Relaxed point defects in Sr2ZrGeO6 (R-3)

Each is one defect in a periodic cell, named by the atoms that it adds and removes. Nearby atoms may have rearranged, and its site needn't be the most stable one. Unless it was free, the lattice is the bulk crystal's, which may come from another functional.

One interstitial Cu atom (CuGe6O36Sr12Zr6, charge +1), loosely relaxed in r2SCAN:
61
Lattice="0 3.2367 9.1241 0 9.7102 0 -8.4093 4.8551 0" pbc="T T T"
Sr -5.979 6.709 0.857
O -2.603 6.698 1.037
O -0.004 1.777 1.09
O -7.185 9.02 1.124
Sr -8.401 11.337 1.128
Sr -2.798 11.4 1.147
O -5.501 11.476 1.116
O -4.415 4.191 1.16
O -1.587 9.122 1.169
O -1.471 4.013 1.301
O -4.275 8.787 1.251
O -7.08 13.673 1.255
Cu -4.082 5.756 2.155
Ge -2.767 8.171 2.247
Ge -0.01 3.262 2.269
Ge -5.634 12.946 2.296
O -6.951 7.36 3.236
O -1.331 7.435 3.277
O -4.143 12.286 3.306
O -1.236 2.354 3.416
O -0.023 4.743 3.444
O -3.988 7.184 3.392
O -2.911 9.618 3.42
Sr -5.618 9.692 3.399
O -6.837 11.969 3.35
Sr -8.408 14.604 3.415
O -5.805 4.677 3.503
Sr -2.489 4.635 3.713
Zr -5.616 6.452 4.547
Zr -8.37 11.376 4.546
Zr -2.811 11.299 4.569
O -1.532 5.793 5.743
Sr -8.362 8.104 5.736
Sr -2.809 8.083 5.673
O -5.51 8.199 5.662
O -4.364 10.626 5.71
Sr -5.588 12.953 5.701
O -8.252 13.074 5.682
O -7.164 15.546 5.744
O -4.219 5.552 5.799
O -7.039 10.418 5.791
O -1.437 10.375 5.79
O -2.689 13.013 5.762
Ge -5.61 9.724 6.798
Ge -8.403 14.586 6.826
Ge -2.799 4.872 6.863
O -1.363 4.194 7.856
Sr -0.026 6.496 7.907
O -6.885 8.814 7.912
O -1.233 8.766 7.91
O -4.187 9.037 7.858
O -5.719 11.287 7.916
O -6.965 13.936 7.87
O -2.9 6.397 7.994
Sr -5.607 6.524 7.974
O -0.153 11.237 7.979
Sr -2.833 11.358 7.96
O -4.04 13.683 7.964
Zr -2.775 8.135 9.076
Zr -0.049 12.941 9.104
Zr -5.597 13.014 9.103

One interstitial Cu atom (CuGe6O36Sr12Zr6, charge +3), loosely relaxed in r2SCAN:
61
Lattice="0 3.2367 9.1241 0 9.7102 0 -8.4093 4.8551 0" pbc="T T T"
Zr -2.749 4.75 0.011
O -2.816 6.659 1.011
O -8.381 6.603 1.123
Sr -2.766 11.309 1.13
Sr -8.405 11.356 1.146
O -5.506 11.436 1.122
O -4.35 4.164 1.188
O -4.237 8.669 1.164
O -7.125 8.997 1.207
O -1.562 8.987 1.162
O -1.396 4.043 1.279
O -7.042 13.657 1.267
Sr -5.958 6.223 1.479
Ge 0 3.253 2.309
Ge -2.772 8.095 2.329
Ge -5.607 12.931 2.3
O -1.392 7.291 3.243
O -1.306 2.339 3.326
O -4.071 7.165 3.348
O -4.197 12.224 3.303
O -7.032 7.348 3.392
O -2.945 9.6 3.376
Sr -5.648 9.679 3.431
O -6.865 11.999 3.357
O -5.721 4.723 3.473
O -0.054 4.721 3.484
Sr -2.806 4.842 3.463
Sr -0.032 9.705 3.481
Zr -2.822 11.337 4.507
Zr -5.581 6.458 4.611
Zr -8.406 11.325 4.56
Sr -8.371 8.092 5.638
O -8.349 13.074 5.634
O -2.683 13.071 5.646
Sr -2.754 8.116 5.688
O -5.456 8.194 5.742
O -1.37 10.448 5.727
Sr -5.596 12.951 5.655
O -4.207 5.569 5.816
O -1.539 5.796 5.759
O -4.33 10.629 5.771
O -7.097 15.457 5.791
O -7.009 10.504 5.873
Ge -2.796 4.864 6.818
Ge -5.63 9.701 6.788
Ge -8.402 14.543 6.809
Sr -2.444 11.573 7.641
O -7.006 13.754 7.839
O -1.361 4.139 7.851
O -1.278 8.802 7.912
O -4.052 13.632 7.931
O -2.898 6.361 7.994
Sr -5.637 6.488 7.988
O -6.841 8.809 7.954
O -4.168 9.127 7.956
O -0.02 11.195 7.995
Sr -8.406 11.295 7.971
O -5.588 11.138 8.106
Zr -8.405 8.091 9.121
Cu -4.202 10.517 9.121
Zr -5.654 13.046 9.107

One interstitial Cu atom (CuGe6O36Sr12Zr6, charge -1), loosely relaxed in r2SCAN:
61
Lattice="0 3.2367 9.1241 0 9.7102 0 -8.4093 4.8551 0" pbc="T T T"
Zr -5.607 9.781 0.01
O -2.13 6.567 0.521
O -5.583 11.722 0.906
O -0.042 1.785 1.039
Sr -6.017 6.542 0.974
O -7.206 9.001 1.14
Sr -2.868 11.389 1.121
O -1.635 9.256 1.185
Sr -8.294 11.33 1.171
O -1.497 3.952 1.343
O -4.366 4.452 1.311
O -7.102 13.808 1.347
O -4.392 9.35 1.482
Cu -3.663 6.258 1.844
Ge -2.818 8.279 2.245
Ge -0.026 3.227 2.272
Ge -5.62 12.992 2.29
O -6.944 7.29 3.212
O -1.164 7.41 3.18
O -4.128 12.195 3.216
O -6.779 11.886 3.324
O -1.232 2.294 3.436
Sr -0.016 9.72 3.434
O -0.024 4.668 3.495
Sr -5.681 9.669 3.516
Sr -2.649 4.635 3.623
O -2.811 9.524 3.619
O -5.781 14.308 3.599
O -3.865 6.785 3.901
Zr -0.008 6.503 4.516
Zr -5.619 6.379 4.598
Zr -2.822 11.289 4.576
O -8.248 13.117 5.524
O -1.6 5.765 5.702
Sr -2.815 8.042 5.693
Sr -8.389 8.082 5.7
O -5.631 8.208 5.657
O -4.396 10.621 5.728
Sr -5.641 12.894 5.736
O -2.793 13.029 5.693
O -7.257 15.552 5.796
O -7.045 10.48 5.877
O -1.48 10.454 5.899
O -4.434 5.424 6.063
Ge -5.62 9.692 6.84
Ge -0.021 9.66 6.826
Ge -2.854 4.808 6.865
O -1.334 4.076 7.742
O -1.212 8.469 7.657
O -4.188 8.898 7.784
O -6.988 13.807 7.801
Sr -5.677 6.535 7.933
O -6.903 8.795 7.944
Sr -8.391 11.247 7.922
Sr -2.848 11.303 7.918
O -2.876 6.246 8.048
O -3.974 13.525 8.026
O -0.111 11.123 8.096
O -5.615 11.186 8.068
Zr -2.723 8.067 9.031
Zr -0.093 12.895 9.1

One interstitial Cu atom (CuGe6O36Sr12Zr6, charge -3), loosely relaxed in r2SCAN:
61
Lattice="0 3.2367 9.1241 0 9.7102 0 -8.4093 4.8551 0" pbc="T T T"
Zr -2.896 5.039 0.223
O -2.066 6.8 0.564
O -1.813 9.293 0.796
O -7.318 8.855 0.941
O -4.526 3.906 0.974
Sr -5.914 6.5 1.011
Sr -8.249 11.222 1.041
Sr -2.879 11.464 1.103
O -4.56 8.61 1.191
O -5.609 11.294 1.225
O -7.168 13.572 1.246
O -0.092 1.645 1.266
O -1.561 3.917 1.349
Ge -2.426 8.177 2.128
Ge -0.03 3.234 2.268
Ge -5.637 12.918 2.292
Cu -3.83 6.598 2.619
O -0.792 7.635 3.044
O -6.949 7.415 3.243
O -2.604 9.896 3.17
Sr -5.568 9.622 3.329
O -8.4 9.679 3.273
O -4.089 12.309 3.289
O -6.618 11.879 3.52
O -5.928 14.33 3.472
Sr -8.38 14.722 3.487
O -1.158 2.484 3.616
Sr -2.591 4.553 3.649
O -4.235 7.781 4.118
Zr -5.587 6.433 4.545
Zr -8.345 11.364 4.475
Zr -2.817 11.259 4.555
O -1.617 5.795 5.575
O -4.402 10.426 5.583
Sr -5.626 12.937 5.647
Sr -8.348 8.06 5.736
O -8.267 12.995 5.685
O -7.275 15.434 5.657
O -4.307 5.448 5.848
O -7.109 10.326 5.788
O -1.512 10.316 5.833
O -2.808 12.977 5.817
Sr -2.795 8.075 5.947
O -5.826 8.007 6.036
Ge -5.668 9.677 6.819
Ge -0.023 9.67 6.834
Ge -2.812 4.89 6.86
O -1.275 4.26 7.719
O -5.668 11.334 7.734
O -6.951 13.944 7.835
O -2.882 6.437 7.936
Sr -0.058 6.457 7.882
O -1.183 8.611 7.862
O -4.216 9.098 7.938
O -0.09 11.283 7.886
Sr -2.874 11.37 7.912
Sr -5.625 6.452 7.973
O -6.936 8.992 8.079
O -3.999 13.721 8.07
Zr -5.601 12.908 9.074
Zr -0.054 12.932 9.089

One interstitial Cu atom (CuGe6O36Sr12Zr6, charge -2, atomic moments summing to 0.7 μB), loosely relaxed in r2SCAN:
61
Lattice="0 3.2367 9.1241 0 9.7102 0 -8.4093 4.8551 0" pbc="T T T"
Zr -2.837 5.016 0.149
O -2.078 6.82 0.56
O -1.754 9.267 0.872
O -4.465 3.972 1.004
Sr -5.879 6.532 1.012
O -7.262 8.87 0.977
Sr -8.241 11.24 1.06
Sr -2.853 11.435 1.111
O -0.068 1.666 1.237
O -4.446 8.686 1.177
O -5.61 11.34 1.198
O -1.529 3.931 1.335
O -7.132 13.612 1.253
Ge -2.494 8.095 2.062
Ge -0.014 3.227 2.268
Ge -5.609 12.939 2.276
Cu -3.875 6.558 2.72
O -0.914 7.572 3.05
O -2.648 9.771 3.217
O -6.959 7.403 3.257
O -8.397 9.659 3.297
Sr -5.582 9.66 3.321
O -4.105 12.259 3.272
O -5.752 4.732 3.396
Sr -8.374 14.654 3.421
O -6.68 11.991 3.498
O -1.181 2.435 3.573
Sr -2.598 4.504 3.624
O -4.311 7.769 4.132
Zr -2.821 11.212 4.537
Zr -8.368 11.358 4.482
Zr -5.661 6.463 4.642
O -1.63 5.76 5.562
O -4.417 10.409 5.576
Sr -5.615 12.93 5.643
O -7.319 15.402 5.63
Sr -8.4 8.069 5.723
O -8.315 12.991 5.687
O -7.105 10.347 5.787
O -2.832 12.968 5.793
O -4.331 5.47 5.877
Sr -2.772 8.069 5.898
O -1.531 10.328 5.862
O -5.889 8.001 6.078
Ge -2.819 4.888 6.846
Ge -5.67 9.685 6.826
Ge -0.034 9.668 6.84
O -1.297 4.235 7.728
O -5.641 11.345 7.746
O -6.949 13.933 7.821
O -2.855 6.443 7.93
Sr -0.042 6.448 7.9
O -1.182 8.61 7.878
O -4.207 9.088 7.924
O -0.062 11.282 7.891
Sr -2.87 11.401 7.897
Sr -5.601 6.459 8.025
O -6.928 9.036 8.103
O -3.996 13.741 8.068
Zr -5.594 12.927 9.069
Zr -0.041 12.941 9.078

One interstitial Cu atom (CuGe6O36Sr12Zr6, atomic moments summing to 0.9 μB), loosely relaxed in r2SCAN:
61
Lattice="0 3.2367 9.1241 0 9.7102 0 -8.4093 4.8551 0" pbc="T T T"
Zr -5.599 9.746 0.009
O -2.314 6.649 0.597
O -0.007 1.804 1.021
Sr -5.987 6.549 0.965
O -5.507 11.616 0.988
Sr -8.35 11.307 1.14
Sr -2.841 11.401 1.14
O -7.187 9.025 1.174
O -1.584 9.28 1.231
O -1.482 3.996 1.326
O -4.363 4.416 1.306
O -7.074 13.755 1.308
O -4.339 9.007 1.39
Cu -3.65 6.258 1.929
Ge -0.028 3.235 2.269
Ge -2.702 8.284 2.281
Ge -5.615 12.978 2.299
O -6.974 7.282 3.226
O -1.187 7.44 3.21
O -6.798 11.894 3.323
O -4.137 12.212 3.252
O -1.258 2.291 3.399
Sr -8.399 14.584 3.443
O -0.051 4.672 3.499
Sr -5.644 9.661 3.454
O -5.793 4.616 3.586
O -2.893 9.543 3.592
Sr -2.649 4.623 3.652
O -3.947 6.888 3.719
Zr -8.392 11.346 4.53
Zr -5.65 6.394 4.596
Zr -2.82 11.291 4.585
O -5.608 8.214 5.63
O -8.248 13.095 5.575
O -1.596 5.78 5.713
Sr -2.831 8.036 5.681
Sr -8.384 8.087 5.706
O -4.389 10.631 5.742
Sr -5.63 12.907 5.736
O -2.772 13.025 5.711
O -7.233 15.544 5.817
O -1.463 10.427 5.86
O -7.05 10.459 5.856
O -4.356 5.49 5.983
Ge -5.623 9.686 6.824
Ge -0.021 9.666 6.837
Ge -2.836 4.824 6.866
O -1.226 8.544 7.738
O -1.349 4.086 7.77
O -4.204 8.893 7.787
O -6.987 13.82 7.84
O -6.896 8.772 7.925
Sr -8.403 11.275 7.917
Sr -2.853 11.331 7.892
Sr -5.658 6.494 7.962
O -5.664 11.189 8.033
O -4.007 13.564 8.001
O -2.882 6.263 8.059
O -0.148 11.126 8.094
Zr -2.759 8.069 9.031
Zr -0.067 12.906 9.088

One interstitial Cu atom (CuGe6O36Sr12Zr6, charge +2, atomic moments summing to 0.9 μB), loosely relaxed in r2SCAN:
61
Lattice="0 3.2367 9.1241 0 9.7102 0 -8.4093 4.8551 0" pbc="T T T"
Sr -5.974 6.751 0.833
O -1.595 8.899 1.043
O -7.215 8.954 1.037
O -4.403 4.164 1.114
Sr -0.003 6.476 1.138
Sr -2.782 11.348 1.137
O -0.014 1.675 1.204
O -4.283 8.76 1.234
O -5.558 11.409 1.212
O -7.07 13.624 1.233
O -1.481 3.935 1.271
O -2.811 6.512 1.254
Cu -4.2 5.68 2.267
Ge -8.408 8.114 2.266
Ge -2.785 8.152 2.255
Ge -5.623 12.929 2.277
O -5.596 4.859 3.278
O -6.927 7.437 3.261
O -1.34 7.457 3.301
O -8.393 9.696 3.33
O -2.852 9.673 3.32
O -4.123 12.323 3.296
O -4.005 7.204 3.416
Sr -5.627 9.734 3.394
Sr -8.406 14.605 3.396
O -1.192 2.418 3.497
O -6.811 12.182 3.492
Sr -2.429 4.622 3.702
Zr -5.642 6.511 4.606
Zr -2.805 11.303 4.564
Zr -8.371 11.388 4.56
O -4.371 10.568 5.641
O -7.181 15.411 5.616
O -1.516 5.725 5.715
Sr -2.784 8.077 5.665
O -5.538 8.162 5.747
Sr -5.573 12.967 5.705
O -4.235 5.537 5.786
Sr -8.377 8.114 5.752
O -1.461 10.343 5.789
O -7.033 10.39 5.762
O -8.353 13.002 5.811
O -2.727 12.988 5.799
Ge -5.604 9.742 6.803
Ge 0 9.733 6.828
Ge -2.804 4.867 6.854
O -0.055 11.318 7.847
O -1.377 4.218 7.897
O -2.87 6.448 7.908
Sr -0.03 6.493 7.908
O -6.89 8.883 7.944
O -4.172 9.074 7.87
O -5.682 11.333 7.857
O -6.948 13.977 7.868
Sr -5.625 6.533 7.991
O -1.227 8.908 8.041
Sr -2.835 11.353 7.95
O -4.041 13.754 8.013
Zr -2.766 8.099 9.05
Zr -0.037 12.932 9.098
Zr -5.604 13.015 9.093
